Relaxed structures from a DFT study of interstitial Cu at the coherent twin boundary on (111) in C (Fd-3m)

They can include metastable forms and reference structures, such as a clean host or a free molecule. Learned potentials proposed many of the starting structures, and made any amorphous part.

A guest at one site (C432Cu, charge +1), relaxed in r2SCAN:
433
Lattice="7.5515 -4.3599 0 0 8.7197 0 0 0 37.0507" pbc="T T T"
C 3.776 -2.181 1.511
C 6.293 -2.181 1.511
C 0.001 -0.001 1.511
C 2.518 -0.001 1.511
C 5.035 -0.001 1.511
C 1.259 2.179 1.511
C 3.776 2.179 1.511
C 6.293 2.179 1.511
C 0.001 4.359 1.511
C 2.518 4.359 1.511
C 5.035 4.359 1.511
C 1.259 6.539 1.511
C 5.035 -2.907 2.022
C 1.259 -0.727 2.022
C 3.776 -0.727 2.022
C 6.294 -0.727 2.022
C 0.001 1.452 2.022
C 2.518 1.452 2.022
C 5.035 1.452 2.022
C 1.259 3.632 2.022
C 3.776 3.632 2.022
C 6.294 3.632 2.022
C 0.001 5.812 2.022
C 2.518 5.812 2.022
C 5.035 -2.908 3.559
C 1.26 -0.728 3.559
C 3.777 -0.728 3.559
C 6.294 -0.728 3.559
C 0.001 1.452 3.559
C 2.518 1.452 3.559
C 5.035 1.452 3.559
C 1.26 3.632 3.559
C 3.777 3.632 3.559
C 6.294 3.632 3.559
C 0.001 5.812 3.559
C 2.518 5.812 3.559
C 5.036 -1.455 4.07
C 1.26 0.725 4.07
C 3.777 0.725 4.07
C 6.294 0.725 4.07
C 0.001 2.905 4.07
C 2.518 2.905 4.07
C 5.036 2.905 4.07
C 1.26 5.085 4.07
C 3.777 5.085 4.07
C 6.294 5.085 4.07
C 0.001 7.265 4.07
C 2.518 7.265 4.07
C 5.036 -1.456 5.606
C 1.26 0.724 5.606
C 3.777 0.724 5.606
C 6.294 0.724 5.606
C 0.002 2.904 5.606
C 2.519 2.904 5.606
C 5.036 2.904 5.606
C 1.26 5.084 5.606
C 3.777 5.084 5.606
C 6.295 5.084 5.606
C 0.002 7.264 5.606
C 2.519 7.264 5.606
C 6.295 -2.182 6.118
C 2.519 -0.003 6.118
C 5.036 -0.003 6.118
C 1.26 2.177 6.118
C 3.777 2.177 6.118
C 6.295 2.177 6.118
C 0.002 4.357 6.118
C 2.519 4.357 6.118
C 5.036 4.357 6.118
C 1.26 6.537 6.118
C 3.777 6.537 6.118
C 0.002 8.717 6.118
C 6.295 -2.183 7.653
C 2.519 -0.003 7.653
C 5.036 -0.003 7.653
C 1.261 2.177 7.653
C 3.778 2.177 7.653
C 6.295 2.177 7.653
C 0.002 4.357 7.653
C 2.519 4.357 7.653
C 5.036 4.356 7.653
C 1.261 6.537 7.653
C 3.778 6.536 7.653
C 0.002 8.716 7.653
C 3.778 -0.73 8.168
C 6.295 -0.73 8.168
C 0.002 1.45 8.168
C 2.519 1.45 8.168
C 5.036 1.45 8.168
C 1.261 3.63 8.168
C 3.778 3.63 8.168
C 6.295 3.63 8.168
C 0.002 5.81 8.168
C 2.52 5.81 8.168
C 5.037 5.81 8.168
C 1.261 7.99 8.168
C 3.779 -0.731 9.729
C 6.296 -0.73 9.729
C 0.003 1.449 9.729
C 2.52 1.449 9.728
C 5.037 1.449 9.729
C 1.261 3.629 9.729
C 3.778 3.629 9.729
C 6.295 3.629 9.729
C 0.003 5.809 9.728
C 2.52 5.809 9.729
C 5.037 5.809 9.728
C 1.262 7.989 9.729
C 6.296 -2.184 10.244
C 2.521 -0.005 10.244
C 5.037 -0.004 10.244
C 1.261 2.176 10.244
C 3.777 2.175 10.244
C 6.295 2.175 10.244
C 0.003 4.357 10.244
C 2.52 4.355 10.244
C 5.037 4.355 10.244
C 1.262 6.535 10.244
C 3.78 6.535 10.243
C 0.003 8.715 10.245
C 6.296 -2.184 11.779
C 2.522 -0.006 11.779
C 5.038 -0.005 11.78
C 1.262 2.176 11.778
C 3.777 2.174 11.779
C 6.295 2.174 11.778
C 0.003 4.357 11.779
C 2.52 4.354 11.78
C 5.036 4.354 11.779
C 1.263 6.534 11.779
C 3.781 6.534 11.777
C 0.004 8.714 11.78
C 5.038 -1.458 12.291
C 1.264 0.722 12.29
C 3.779 0.721 12.293
C 6.296 0.723 12.292
C 0.004 2.905 12.289
C 2.518 2.901 12.292
C 5.034 2.899 12.288
C 1.262 5.081 12.293
C 3.778 5.08 12.292
C 6.295 5.082 12.29
C 0.004 7.259 12.289
C 2.525 7.258 12.288
C 5.039 -1.457 13.829
C 1.267 0.722 13.825
C 3.78 0.72 13.833
C 6.296 0.723 13.83
C 0.004 2.908 13.824
C 2.518 2.9 13.83
C 5.031 2.896 13.822
C 1.263 5.081 13.833
C 3.777 5.079 13.829
C 6.294 5.082 13.825
C 0.005 7.256 13.824
C 2.529 7.256 13.821
C 3.783 -0.734 14.344
C 6.297 -0.725 14.339
C 2.523 1.448 14.346
C 5.035 1.446 14.345
C 0.006 1.458 14.327
C 1.262 3.63 14.346
C 3.772 3.623 14.339
C 6.287 3.619 14.324
C 0.004 5.805 14.346
C 2.523 5.805 14.345
C 5.034 5.809 14.34
C 1.277 7.978 14.322
C 6.282 3.614 15.846
C 1.285 7.974 15.843
C 3.785 -0.734 15.888
C 6.296 -0.722 15.877
C 2.526 1.449 15.891
C 5.034 1.445 15.891
C 0.008 1.462 15.852
C 1.262 3.631 15.891
C 3.768 3.622 15.877
C 0.004 5.802 15.892
C 2.523 5.804 15.89
C 5.03 5.811 15.878
C 0.021 8.7 16.272
C 6.293 -2.163 16.37
C 2.534 -0.009 16.392
C 5.039 -0.005 16.41
C 1.266 2.182 16.396
C 3.781 2.176 16.412
C 6.29 2.166 16.396
C 5.014 4.344 16.37
C 0.003 4.351 16.412
C 2.519 4.354 16.411
C 1.269 6.526 16.395
C 3.777 6.535 16.409
C 0.001 8.665 17.7
C 6.279 -2.164 17.91
C 2.553 -0.008 17.945
C 1.279 2.19 17.949
C 6.286 2.155 17.95
C 5 4.351 17.915
C 1.272 6.516 17.948
C 5.04 -0.006 17.968
C 3.786 2.18 17.971
C 0.002 4.345 17.971
C 2.519 4.357 17.969
C 3.774 6.537 17.966
C 6.223 5.106 18.195
C 1.356 0.757 18.397
C 0.001 7.196 18.4
C 5.029 -1.456 18.484
C 7.55 -1.476 18.49
C 3.796 0.727 18.487
C 6.293 0.711 18.488
C 2.529 2.913 18.489
C 5.045 2.912 18.488
C 1.262 5.071 18.487
C 3.768 5.088 18.484
C 2.518 7.263 18.486
Cu 7.385 -4.128 19.386
C 6.288 0.727 20.049
C 1.259 5.082 20.048
C 2.534 -1.463 20.051
C 5.028 -1.441 20.051
C 7.54 -1.437 20.073
C 1.383 0.744 20.135
C 3.794 0.732 20.051
C 2.52 2.918 20.051
C 5.02 2.911 20.065
C 3.758 5.089 20.052
C 0.013 7.208 20.099
C 6.165 5.14 20.389
C 1.316 -0.751 20.619
C 3.781 -0.718 20.569
C 6.283 -0.715 20.574
C 7.55 1.429 20.581
C 2.563 1.481 20.595
C 5.039 1.455 20.572
C 1.259 3.638 20.573
C 3.766 3.642 20.574
C 2.511 5.809 20.569
C 4.958 5.856 20.624
C 7.527 -2.813 20.729
C 6.22 3.612 20.698
C 3.774 -0.719 22.128
C 6.287 -0.717 22.132
C 7.549 1.45 22.136
C 2.53 1.467 22.146
C 5.033 1.456 22.131
C 1.259 3.641 22.131
C 3.769 3.64 22.131
C 2.512 5.816 22.128
C 4.998 -2.883 22.175
C 1.269 -0.729 22.151
C 0.012 1.483 22.207
C 6.278 3.612 22.195
C 5.03 0.006 22.645
C 7.549 0.002 22.647
C 2.513 4.366 22.644
C 3.757 -2.166 22.666
C 6.279 -2.161 22.677
C 0.002 0.001 22.668
C 2.523 0.009 22.652
C 1.272 2.197 22.676
C 3.78 2.188 22.652
C 6.289 2.168 22.672
C 5.016 4.366 22.672
C 1.257 6.537 22.651
C 3.763 -2.169 24.201
C 6.284 -2.168 24.205
C 0.001 0.003 24.201
C 2.518 0.007 24.194
C 5.031 0.005 24.191
C 7.549 0.003 24.191
C 1.266 2.192 24.205
C 3.777 2.187 24.194
C 6.29 2.174 24.203
C 2.514 4.366 24.19
C 5.024 4.366 24.202
C 1.256 6.541 24.193
C 6.288 -3.627 24.708
C 2.511 -1.446 24.71
C 5.026 -1.444 24.711
C 7.55 -1.446 24.71
C 1.26 0.733 24.709
C 3.775 0.733 24.705
C 6.29 0.727 24.71
C 2.52 2.915 24.711
C 5.032 2.91 24.711
C 7.549 2.907 24.709
C 1.256 5.09 24.704
C 3.768 5.094 24.71
C 6.29 -3.628 26.243
C 2.512 -1.447 26.245
C 5.029 -1.447 26.245
C 7.55 -1.448 26.244
C 1.258 0.732 26.244
C 3.774 0.732 26.243
C 6.29 0.728 26.245
C 2.518 2.913 26.245
C 5.032 2.911 26.245
C 7.55 2.91 26.244
C 1.256 5.09 26.242
C 3.771 5.092 26.245
C 5.031 -2.901 26.759
C 7.55 -2.902 26.758
C 1.256 -0.722 26.76
C 3.772 -0.721 26.76
C 6.29 -0.723 26.761
C 2.516 1.459 26.759
C 5.032 1.457 26.759
C 7.549 1.456 26.759
C 1.257 3.638 26.759
C 3.774 3.639 26.761
C 6.291 3.637 26.759
C 2.513 5.818 26.759
C 5.032 -2.903 28.32
C 7.55 -2.903 28.319
C 1.256 -0.723 28.32
C 3.773 -0.722 28.32
C 6.291 -0.723 28.32
C 2.516 1.457 28.32
C 5.032 1.457 28.32
C 7.55 1.457 28.32
C 1.257 3.637 28.32
C 3.774 3.637 28.321
C 6.291 3.637 28.32
C 2.515 5.817 28.32
C 6.291 -3.63 28.834
C 2.515 -1.449 28.835
C 5.032 -1.45 28.835
C 7.55 -1.45 28.835
C 1.257 0.73 28.835
C 3.774 0.73 28.835
C 6.291 0.73 28.835
C 2.516 2.91 28.835
C 5.033 2.91 28.835
C 7.55 2.91 28.835
C 1.257 5.09 28.835
C 3.774 5.09 28.835
C 6.291 -3.63 30.37
C 2.516 -1.45 30.37
C 5.033 -1.45 30.37
C 7.55 -1.45 30.37
C 1.257 0.73 30.37
C 3.774 0.73 30.37
C 6.291 0.73 30.37
C 2.516 2.91 30.37
C 5.033 2.909 30.37
C 7.55 2.909 30.37
C 1.257 5.089 30.37
C 3.774 5.09 30.37
C 7.55 -4.357 30.882
C 3.774 -2.177 30.882
C 6.292 -2.177 30.882
C 2.516 0.003 30.882
C 5.033 0.003 30.882
C 7.55 0.003 30.882
C 1.257 2.183 30.882
C 3.774 2.183 30.882
C 6.292 2.183 30.882
C 2.516 4.363 30.882
C 5.033 4.363 30.882
C 1.257 6.543 30.882
C 7.551 -4.358 32.418
C 3.775 -2.178 32.418
C 6.292 -2.178 32.418
C 2.516 0.002 32.418
C 5.033 0.002 32.418
C 7.551 0.002 32.418
C 1.258 2.182 32.418
C 3.775 2.182 32.418
C 6.292 2.182 32.418
C 2.516 4.362 32.418
C 5.033 4.362 32.418
C 1.258 6.542 32.418
C 5.033 -2.905 32.929
C 7.551 -2.905 32.929
C 1.258 -0.725 32.929
C 3.775 -0.725 32.93
C 6.292 -0.725 32.93
C 2.516 1.455 32.93
C 5.034 1.455 32.93
C 7.551 1.455 32.93
C 1.258 3.635 32.93
C 3.775 3.635 32.93
C 6.292 3.635 32.929
C 2.516 5.815 32.93
C 5.034 -2.905 34.466
C 1.258 -0.725 34.466
C 3.775 -0.725 34.466
C 6.292 -0.725 34.466
C 0 1.454 34.466
C 2.517 1.454 34.466
C 5.034 1.454 34.466
C 1.258 3.634 34.466
C 3.775 3.634 34.466
C 6.292 3.634 34.466
C 0 5.814 34.466
C 2.517 5.814 34.466
C 6.293 -3.632 34.977
C 2.517 -1.452 34.977
C 5.034 -1.452 34.977
C 1.258 0.728 34.977
C 3.775 0.728 34.977
C 6.293 0.728 34.977
C 0 2.908 34.977
C 2.517 2.908 34.977
C 5.034 2.908 34.977
C 1.258 5.087 34.977
C 3.775 5.087 34.977
C 0 7.267 34.977
C 6.293 -3.633 36.514
C 2.517 -1.453 36.514
C 5.034 -1.453 36.514
C 1.259 0.727 36.514
C 3.776 0.727 36.514
C 6.293 0.727 36.514
C 0 2.907 36.514
C 2.517 2.907 36.514
C 5.034 2.907 36.514
C 1.259 5.087 36.514
C 3.776 5.087 36.514
C 0 7.267 36.514
C 3.776 -2.18 37.025
C 6.293 -2.18 37.025
C 0 0 37.025
C 2.517 0 37.025
C 5.035 0 37.025
C 1.259 2.18 37.025
C 3.776 2.18 37.025
C 6.293 2.18 37.025
C 0 4.36 37.025
C 2.517 4.36 37.025
C 5.035 4.36 37.025
C 1.259 6.54 37.025

A guest at one site (C432Cu, charge +1), relaxed in r2SCAN:
433
Lattice="7.5515 -4.3599 0 0 8.7197 0 0 0 37.0507" pbc="T T T"
C 3.784 -2.17 1.477
C 6.298 -2.168 1.472
C 0.011 0.01 1.469
C 2.527 0.007 1.472
C 5.04 0.011 1.473
C 1.266 2.191 1.473
C 3.788 2.191 1.473
C 6.304 2.191 1.474
C 0.003 4.373 1.47
C 2.526 4.373 1.472
C 5.048 4.374 1.469
C 1.267 6.547 1.472
C 5.043 -2.895 1.989
C 1.268 -0.724 1.98
C 3.784 -0.718 1.99
C 6.294 -0.713 1.982
C 0.004 1.464 1.981
C 2.529 1.46 1.982
C 5.046 1.464 1.987
C 1.261 3.65 1.976
C 6.309 3.647 1.982
C 3.793 3.65 1.976
C 0.008 5.824 1.989
C 2.525 5.824 1.991
C 5.042 -2.894 3.534
C 1.269 -0.728 3.514
C 3.786 -0.72 3.533
C 6.29 -0.711 3.52
C 0 1.465 3.516
C 2.531 1.458 3.518
C 5.054 1.467 3.528
C 1.256 3.656 3.505
C 3.801 3.655 3.505
C 6.315 3.65 3.518
C 0.008 5.825 3.533
C 2.526 5.825 3.536
C 6.301 -3.62 4.046
C 7.535 -1.43 4.017
C 1.26 0.714 4.005
C 3.796 0.733 4.04
C 2.54 2.934 3.976
C 5.07 2.931 4.021
C 1.263 5.102 4.047
C 3.786 5.101 4.047
C 0.014 7.276 4.046
C 2.526 -1.443 4.051
C 5.04 -1.445 4.052
C 6.305 0.736 4.051
C 2.473 3.012 5.443
C 1.225 0.718 5.521
C 5.119 2.954 5.55
C 6.298 -3.616 5.6
C 2.523 -1.451 5.607
C 5.037 -1.454 5.607
C 7.499 -1.421 5.569
C 3.847 0.715 5.581
C 6.311 0.734 5.607
C 1.256 5.108 5.601
C 3.783 5.101 5.6
C 0.023 7.275 5.602
C 1.163 2.21 5.85
C 7.548 -4.352 6.118
C 3.778 -2.173 6.129
C 6.281 -2.174 6.125
C 2.516 -0.004 6.12
C 5.059 -0.013 6.128
C 4.001 2.19 6.052
C 6.338 2.189 6.117
C 0.005 4.368 6.129
C 2.507 4.387 6.097
C 5.052 4.385 6.116
C 1.264 6.548 6.128
Cu 2.486 1.92 6.927
C 6.259 -2.179 7.687
C 5.028 -0.006 7.686
C 7.541 -0.014 7.694
C 6.335 2.172 7.681
C 4.042 2.276 7.653
C 2.517 4.328 7.68
C 7.542 4.348 7.687
C 5.056 4.389 7.678
C 1.252 6.506 7.685
C 3.765 6.529 7.684
C 2.466 -0.074 7.762
C 1.115 2.151 7.972
C 5.022 -2.897 8.204
C 3.762 -0.741 8.226
C 6.28 -0.736 8.212
C 5.09 1.438 8.221
C 6.299 3.626 8.203
C 3.829 3.655 8.204
C 0.01 5.793 8.207
C 2.512 5.79 8.203
C 1.228 7.934 8.224
C 7.457 -2.934 8.251
C 1.226 3.621 8.278
C 2.304 1.288 8.489
C 7.508 -2.93 9.832
C 3.77 -0.743 9.8
C 6.285 -0.741 9.791
C 5.039 1.437 9.793
C 7.546 1.439 9.788
C 1.249 3.636 9.834
C 3.776 3.621 9.786
C 6.286 3.619 9.785
C 2.51 5.799 9.784
C 5.021 5.803 9.786
C 1.242 7.967 9.804
C 2.506 1.425 9.906
C 6.271 -2.192 10.323
C 5.03 -0.015 10.31
C 7.539 -0.008 10.321
C 3.781 2.167 10.321
C 6.289 2.167 10.307
C 5.028 4.348 10.304
C 7.535 4.338 10.322
C 2.515 4.351 10.313
C 1.249 6.52 10.311
C 3.766 6.524 10.307
C 2.509 -0.037 10.357
C 1.233 2.171 10.369
C 5.028 4.348 11.85
C 6.277 -2.19 11.861
C 2.508 -0.028 11.876
C 5.027 -0.013 11.853
C 7.538 -0.01 11.859
C 1.239 2.171 11.881
C 3.776 2.17 11.859
C 6.287 2.168 11.851
C 2.514 4.349 11.855
C 7.54 4.342 11.86
C 1.251 6.522 11.855
C 3.767 6.525 11.853
C 5.023 -1.465 12.369
C 7.535 -1.462 12.38
C 1.247 0.71 12.379
C 3.77 0.712 12.371
C 6.284 0.716 12.368
C 2.511 2.896 12.372
C 5.03 2.896 12.368
C 7.544 2.891 12.369
C 1.251 5.073 12.367
C 3.77 5.074 12.366
C 6.283 5.074 12.368
C 2.509 7.245 12.377
C 5.025 -1.464 13.908
C 7.539 -1.463 13.912
C 1.249 0.713 13.912
C 3.77 0.715 13.908
C 6.284 0.716 13.907
C 2.511 2.896 13.908
C 5.029 2.896 13.907
C 7.544 2.893 13.907
C 1.252 5.074 13.907
C 3.77 5.075 13.906
C 6.284 5.075 13.907
C 2.51 7.25 13.911
C 7.542 -2.918 14.421
C 3.768 -0.739 14.42
C 6.283 -0.736 14.422
C 2.51 1.442 14.419
C 5.028 1.443 14.419
C 7.544 1.441 14.419
C 1.251 3.622 14.42
C 3.77 3.623 14.419
C 6.286 3.622 14.419
C 2.51 5.8 14.421
C 5.027 5.802 14.419
C 1.251 7.979 14.422
C 7.544 -2.917 15.958
C 3.769 -0.737 15.958
C 6.285 -0.736 15.958
C 2.511 1.443 15.957
C 5.028 1.444 15.957
C 7.545 1.443 15.957
C 1.252 3.623 15.957
C 3.77 3.624 15.957
C 6.287 3.623 15.957
C 2.511 5.802 15.958
C 5.028 5.803 15.957
C 1.252 7.982 15.958
C 6.286 -2.189 16.469
C 2.511 -0.01 16.469
C 5.028 -0.009 16.469
C 7.545 -0.009 16.469
C 1.252 2.17 16.469
C 3.77 2.171 16.469
C 6.287 2.17 16.469
C 2.511 4.35 16.469
C 5.029 4.35 16.469
C 7.545 4.35 16.469
C 1.253 6.529 16.469
C 3.77 6.53 16.469
C 6.288 -2.188 18.006
C 2.512 -0.008 18.006
C 5.029 -0.008 18.006
C 7.546 -0.008 18.006
C 1.254 2.172 18.006
C 3.771 2.172 18.006
C 6.288 2.172 18.006
C 2.512 4.351 18.006
C 5.029 4.352 18.006
C 7.546 4.352 18.006
C 1.254 6.531 18.006
C 3.771 6.532 18.006
C 5.029 -1.461 18.518
C 7.547 -1.461 18.518
C 1.254 0.719 18.518
C 3.771 0.719 18.518
C 6.288 0.719 18.518
C 2.512 2.899 18.518
C 5.03 2.899 18.518
C 7.547 2.899 18.518
C 1.254 5.079 18.518
C 3.771 5.079 18.518
C 6.288 5.079 18.518
C 2.512 7.259 18.518
C 5.031 -1.459 20.055
C 7.548 -1.46 20.055
C 1.255 0.72 20.055
C 3.772 0.72 20.055
C 6.289 0.72 20.055
C 2.513 2.9 20.055
C 5.031 2.9 20.055
C 7.548 2.9 20.055
C 1.255 5.08 20.055
C 3.772 5.08 20.055
C 6.289 5.08 20.055
C 2.513 7.26 20.055
C 7.548 -2.912 20.567
C 3.772 -0.732 20.567
C 6.289 -0.732 20.567
C 2.514 1.447 20.567
C 5.031 1.447 20.567
C 7.548 1.447 20.567
C 1.255 3.627 20.567
C 3.772 3.627 20.567
C 6.29 3.627 20.567
C 2.514 5.807 20.567
C 5.031 5.807 20.567
C 1.255 7.987 20.567
C 7.549 -2.911 22.104
C 3.773 -0.731 22.104
C 6.291 -0.731 22.104
C 2.515 1.449 22.104
C 5.032 1.449 22.104
C 7.549 1.449 22.104
C 1.256 3.629 22.104
C 3.773 3.629 22.104
C 6.291 3.629 22.104
C 2.515 5.809 22.104
C 5.032 5.809 22.104
C 1.256 7.989 22.104
C 6.291 -2.184 22.615
C 2.515 -0.004 22.615
C 5.032 -0.004 22.615
C 7.549 -0.004 22.615
C 1.257 2.176 22.615
C 3.774 2.176 22.615
C 6.291 2.176 22.615
C 2.515 4.356 22.615
C 5.032 4.356 22.615
C 7.549 4.356 22.615
C 1.257 6.536 22.615
C 3.774 6.536 22.615
C 6.292 -2.182 24.152
C 2.516 -0.003 24.152
C 5.033 -0.003 24.152
C 7.55 -0.003 24.152
C 1.258 2.177 24.152
C 3.775 2.177 24.152
C 6.292 2.177 24.152
C 2.516 4.357 24.152
C 5.033 4.357 24.152
C 7.55 4.357 24.152
C 1.258 6.537 24.152
C 3.775 6.537 24.152
C 5.034 -1.455 24.664
C 1.258 0.725 24.664
C 3.775 0.725 24.664
C 6.292 0.725 24.664
C -0.001 2.904 24.664
C 2.516 2.904 24.664
C 5.034 2.904 24.664
C 1.258 5.084 24.664
C 3.775 5.084 24.664
C 6.292 5.084 24.664
C -0.001 7.264 24.664
C 2.516 7.264 24.664
C 6.293 -3.634 26.2
C 2.517 -1.454 26.2
C 5.035 -1.454 26.2
C 1.259 0.726 26.2
C 3.776 0.726 26.2
C 6.293 0.726 26.2
C 0 2.906 26.2
C 2.517 2.906 26.2
C 5.035 2.906 26.2
C 1.259 5.086 26.2
C 3.776 5.086 26.2
C 0 7.266 26.2
C 5.035 -2.907 26.715
C 1.259 -0.727 26.715
C 3.776 -0.727 26.715
C 6.294 -0.727 26.715
C 0.001 1.453 26.715
C 2.518 1.453 26.715
C 5.035 1.453 26.715
C 1.259 3.633 26.715
C 3.776 3.633 26.715
C 6.294 3.633 26.715
C 0.001 5.813 26.715
C 2.518 5.813 26.715
C 5.036 -2.905 28.276
C 1.26 -0.725 28.276
C 3.778 -0.725 28.276
C 6.295 -0.725 28.276
C 0.002 1.455 28.276
C 2.519 1.455 28.276
C 5.036 1.455 28.276
C 1.26 3.635 28.276
C 3.778 3.635 28.276
C 6.295 3.635 28.276
C 0.002 5.815 28.276
C 2.519 5.815 28.276
C 6.295 -3.631 28.792
C 2.519 -1.451 28.792
C 5.036 -1.451 28.792
C 1.261 0.729 28.792
C 3.778 0.729 28.792
C 6.295 0.729 28.792
C 0.002 2.908 28.792
C 2.519 2.908 28.792
C 5.036 2.908 28.792
C 1.261 5.088 28.792
C 3.778 5.088 28.792
C 0.002 7.268 28.792
C 6.296 -3.63 30.327
C 2.52 -1.45 30.327
C 5.038 -1.45 30.327
C 1.262 0.73 30.327
C 3.779 0.73 30.327
C 6.296 0.73 30.327
C 0.003 2.91 30.327
C 2.52 2.91 30.327
C 5.038 2.91 30.327
C 1.262 5.09 30.327
C 3.779 5.09 30.327
C 0.003 7.27 30.327
C 3.779 -2.176 30.839
C 6.296 -2.176 30.839
C 0.004 0.004 30.839
C 2.521 0.004 30.839
C 5.038 0.004 30.839
C 1.262 2.184 30.839
C 3.779 2.184 30.839
C 6.296 2.184 30.839
C 0.003 4.364 30.839
C 2.521 4.364 30.839
C 5.038 4.364 30.839
C 1.262 6.544 30.839
C 3.78 -2.175 32.376
C 6.297 -2.175 32.376
C 0.005 0.005 32.376
C 2.522 0.005 32.376
C 5.039 0.005 32.376
C 1.263 2.185 32.376
C 3.78 2.185 32.376
C 6.297 2.185 32.376
C 0.004 4.365 32.376
C 2.522 4.365 32.376
C 5.039 4.365 32.376
C 1.263 6.545 32.376
C 5.039 -2.901 32.888
C 1.264 -0.721 32.888
C 3.78 -0.721 32.888
C 6.298 -0.721 32.888
C 0.005 1.459 32.888
C 2.522 1.459 32.888
C 5.039 1.459 32.888
C 1.263 3.639 32.888
C 3.781 3.639 32.888
C 6.298 3.639 32.888
C 0.005 5.819 32.888
C 2.522 5.819 32.888
C 5.04 -2.899 34.425
C 1.265 -0.72 34.425
C 3.781 -0.72 34.425
C 6.298 -0.72 34.425
C 0.006 1.461 34.425
C 2.523 1.46 34.425
C 5.04 1.461 34.425
C 1.264 3.64 34.425
C 3.782 3.64 34.426
C 6.299 3.64 34.425
C 0.006 5.82 34.425
C 2.523 5.82 34.425
C 6.3 -3.625 34.936
C 2.523 -1.446 34.937
C 5.04 -1.446 34.937
C 1.265 0.734 34.937
C 3.782 0.734 34.937
C 6.298 0.734 34.936
C 0.006 2.914 34.937
C 2.524 2.914 34.937
C 5.041 2.914 34.937
C 1.265 5.094 34.936
C 3.782 5.094 34.937
C 0.006 7.274 34.937
C 6.301 -3.624 36.472
C 2.524 -1.446 36.475
C 5.04 -1.444 36.475
C 1.267 0.735 36.474
C 3.783 0.735 36.474
C 6.299 0.736 36.473
C 0.006 2.916 36.475
C 2.525 2.916 36.475
C 5.043 2.916 36.474
C 1.265 5.095 36.473
C 3.784 5.096 36.474
C 0.008 7.275 36.474
C 3.783 -2.171 36.988
C 6.299 -2.17 36.986
C 0.009 0.009 36.984
C 2.525 0.008 36.986
C 5.04 0.01 36.986
C 1.266 2.189 36.986
C 3.785 2.189 36.986
C 6.301 2.189 36.986
C 0.005 4.37 36.984
C 2.525 4.37 36.986
C 5.044 4.371 36.984
C 1.266 6.547 36.986
